Relaxed structures: Fd-3m Si(110) on Pnma Ca2GeO4(010)

3 cells of Si(110) on 1 of Ca2GeO4(010), with [001] along [001]; the film is strained by −1.5% and −3.6% in the plane and +1.8% along its normal. The learned potential PET-MAD placed the film on the substrate, for up to three pairs of terminations. DFT then relaxed up to 6 Å on each side of the interface, with the rest of the substrate held and the rest of the film rigid, and the same atoms of each slab alone.

The interface (Ca24Ge12H6O48Si72), relaxed in r2SCAN+rVV10:
162
Lattice="5.2371 0 0 0 11.3542 0 0 0 57.6" pbc="T T F"
Ca 4.988 0.56 6.927
O 3.812 9.83 6.882
O 4.711 2.891 7.339
O 4.401 6.026 8.087
O 1.135 10.409 8.182
Ge 5.043 4.382 8.298
Ca 5.108 8.162 8.303
Ge 2.886 10.291 8.289
O 1.52 4.49 8.46
O 3.558 0.561 8.562
Ca 2.704 2.634 8.698
O 3.619 9.378 9.63
O 4.139 3.944 9.814
Ca 2.712 5.812 9.785
Ca 5.197 11.231 10.087
O 1.396 1.783 10.34
O 1.077 7.643 10.255
O 1.18 5.205 11.626
Ge 0.38 6.785 11.649
O 3.982 1.031 11.688
Ge 2.241 1.061 11.711
Ca 5.233 3.231 11.688
O 3.871 6.766 11.661
Ca 2.645 8.812 11.723
O 1.508 10.787 11.721
O 1.487 1.864 13.081
O 1.132 7.541 13.081
Ca 0 0 13.374
Ca 2.619 5.677 13.374
O 4.105 3.813 13.666
O 3.75 9.49 13.666
O 3.729 0.528 15.066
Ca 2.577 2.505 15.066
O 1.386 4.622 15.066
Ge 4.877 4.583 15.066
O 4.126 6.205 15.066
Ca 0.042 8.182 15.066
O 1.232 10.299 15.066
Ge 2.979 10.26 15.066
O 4.105 3.813 16.466
O 3.75 9.49 16.466
Ca 0 0 16.758
Ca 2.619 5.677 16.758
O 1.487 1.864 17.05
O 1.132 7.541 17.05
Ge 2.258 1.094 18.451
O 4.005 1.055 18.451
Ca 5.195 3.172 18.451
O 1.111 5.149 18.451
O 3.851 6.732 18.451
Ge 0.36 6.771 18.451
Ca 2.66 8.849 18.451
O 1.508 10.826 18.451
O 1.487 1.864 19.851
O 1.132 7.541 19.851
Ca 0 0 20.143
Ca 2.619 5.677 20.143
O 4.105 3.813 20.435
O 3.75 9.49 20.435
O 3.717 0.509 21.839
Ge 4.883 4.606 21.809
O 4.139 6.229 21.812
Ca 0.057 8.207 21.807
O 1.224 10.29 21.817
Ge 2.965 10.253 21.823
Ca 2.574 2.478 21.877
O 1.39 4.646 21.856
O 4.104 3.881 23.223
O 3.762 9.419 23.173
Ca 2.662 5.719 23.513
Ca 5.168 11.293 23.618
O 1.403 1.859 23.833
O 1.163 7.569 23.861
O 3.919 1.234 25.017
O 1.616 10.709 24.976
Ge 2.232 0.965 25.146
Ca 5.219 3.112 25.072
Ca 2.764 8.899 25.138
O 1.214 5.21 25.247
Ge 0.413 6.783 25.233
O 3.914 6.723 25.315
O 1.341 1.6 26.585
O 1.227 7.716 26.619
Ca 2.721 5.556 26.988
Si 4.326 10.338 27.604
Si 0.369 1.016 27.84
Si 4.049 2.817 27.948
Si 0.451 8.427 28.015
Si 0.34 4.506 28.213
Si 4.778 6.505 28.891
Si 1.677 0.908 29.849
Si 3.236 10.48 29.766
Si 1.802 8.665 29.922
Si 2.999 2.802 29.999
Si 1.67 4.712 30.117
Si 2.902 6.661 30.146
Si 0.477 0.91 31.889
Si 4.324 2.783 31.931
Si 0.465 8.587 31.887
Si 4.304 10.437 31.883
Si 0.369 4.706 32.011
Si 4.381 6.663 31.97
Si 1.719 0.951 33.888
Si 3.054 2.844 33.888
Si 1.719 4.736 33.888
Si 3.054 6.629 33.888
Si 1.719 8.521 33.888
Si 3.054 10.414 33.888
Si 0.435 0.952 35.844
Si 4.338 2.844 35.844
Si 0.435 4.737 35.844
Si 4.338 6.628 35.844
Si 0.435 8.521 35.844
Si 4.338 10.413 35.844
Si 1.719 0.951 37.799
Si 3.054 2.844 37.799
Si 1.719 4.736 37.799
Si 3.054 6.629 37.799
Si 1.719 8.521 37.799
Si 3.054 10.414 37.799
Si 0.435 0.952 39.755
Si 4.338 2.844 39.755
Si 0.435 4.737 39.755
Si 4.338 6.628 39.755
Si 0.435 8.521 39.755
Si 4.338 10.413 39.755
Si 1.719 0.951 41.711
Si 3.054 2.844 41.711
Si 1.719 4.736 41.711
Si 3.054 6.629 41.711
Si 1.719 8.521 41.711
Si 3.054 10.414 41.711
Si 0.435 0.952 43.666
Si 4.338 2.844 43.666
Si 0.435 4.737 43.666
Si 4.338 6.628 43.666
Si 0.435 8.521 43.666
Si 4.338 10.413 43.666
Si 1.721 0.956 45.615
Si 3.052 2.849 45.615
Si 1.721 4.74 45.615
Si 3.052 6.633 45.615
Si 1.721 8.525 45.615
Si 3.052 10.418 45.615
Si 0.437 0.959 47.564
Si 4.333 2.851 47.565
Si 0.437 4.744 47.564
Si 4.333 6.636 47.565
Si 0.437 8.528 47.564
Si 4.333 10.421 47.565
Si 1.719 0.963 49.518
Si 3.05 2.856 49.518
Si 1.719 4.748 49.518
Si 3.05 6.641 49.518
Si 1.719 8.533 49.518
Si 3.05 10.426 49.518
H 0.792 0.963 50.69
H 3.975 2.858 50.69
H 0.792 4.748 50.69
H 3.975 6.643 50.69
H 0.792 8.533 50.69
H 3.975 10.428 50.69

The strained slab of Fd-3m Si(110) alone (H6Si72), relaxed in r2SCAN+rVV10:
78
Lattice="5.2371 0 0 0 11.3542 0 0 0 36" pbc="T T F"
Si 4.163 2.841 6.512
Si 4.163 6.626 6.512
Si 4.163 10.411 6.512
Si 0.059 0.949 7.258
Si 0.059 4.734 7.258
Si 0.059 8.519 7.258
Si 3.154 2.837 8.683
Si 3.154 6.622 8.683
Si 3.155 10.406 8.683
Si 1.799 0.945 8.781
Si 1.799 4.729 8.781
Si 1.799 8.514 8.781
Si 0.502 0.945 10.739
Si 4.391 2.837 10.695
Si 0.502 4.729 10.739
Si 4.391 6.622 10.695
Si 0.502 8.514 10.739
Si 4.391 10.406 10.695
Si 1.798 0.943 12.68
Si 3.133 2.836 12.68
Si 1.798 4.728 12.68
Si 3.133 6.621 12.68
Si 1.798 8.512 12.68
Si 3.133 10.405 12.68
Si 0.514 0.944 14.635
Si 4.417 2.835 14.635
Si 0.514 4.728 14.635
Si 4.417 6.62 14.635
Si 0.514 8.513 14.635
Si 4.417 10.405 14.635
Si 1.798 0.943 16.591
Si 3.133 2.836 16.591
Si 1.798 4.728 16.591
Si 3.133 6.621 16.591
Si 1.798 8.512 16.591
Si 3.133 10.405 16.591
Si 0.514 0.944 18.547
Si 4.417 2.835 18.547
Si 0.514 4.728 18.547
Si 4.417 6.62 18.547
Si 0.514 8.513 18.547
Si 4.417 10.405 18.547
Si 1.798 0.943 20.502
Si 3.133 2.836 20.502
Si 1.798 4.728 20.502
Si 3.133 6.621 20.502
Si 1.798 8.512 20.502
Si 3.133 10.405 20.502
Si 0.514 0.944 22.458
Si 4.417 2.835 22.458
Si 0.514 4.728 22.458
Si 4.417 6.62 22.458
Si 0.514 8.513 22.458
Si 4.417 10.405 22.458
Si 1.8 0.947 24.407
Si 3.131 2.84 24.406
Si 1.8 4.732 24.407
Si 3.131 6.625 24.406
Si 1.8 8.517 24.407
Si 3.131 10.409 24.406
Si 0.516 0.95 26.356
Si 4.412 2.843 26.357
Si 0.516 4.735 26.356
Si 4.412 6.627 26.357
Si 0.516 8.52 26.356
Si 4.412 10.412 26.357
Si 1.798 0.955 28.309
Si 3.129 2.848 28.309
Si 1.798 4.739 28.309
Si 3.129 6.633 28.309
Si 1.798 8.524 28.309
Si 3.129 10.417 28.309
H 0.871 0.955 29.481
H 4.054 2.85 29.482
H 0.871 4.74 29.481
H 4.054 6.634 29.482
H 0.871 8.524 29.481
H 4.054 10.419 29.482
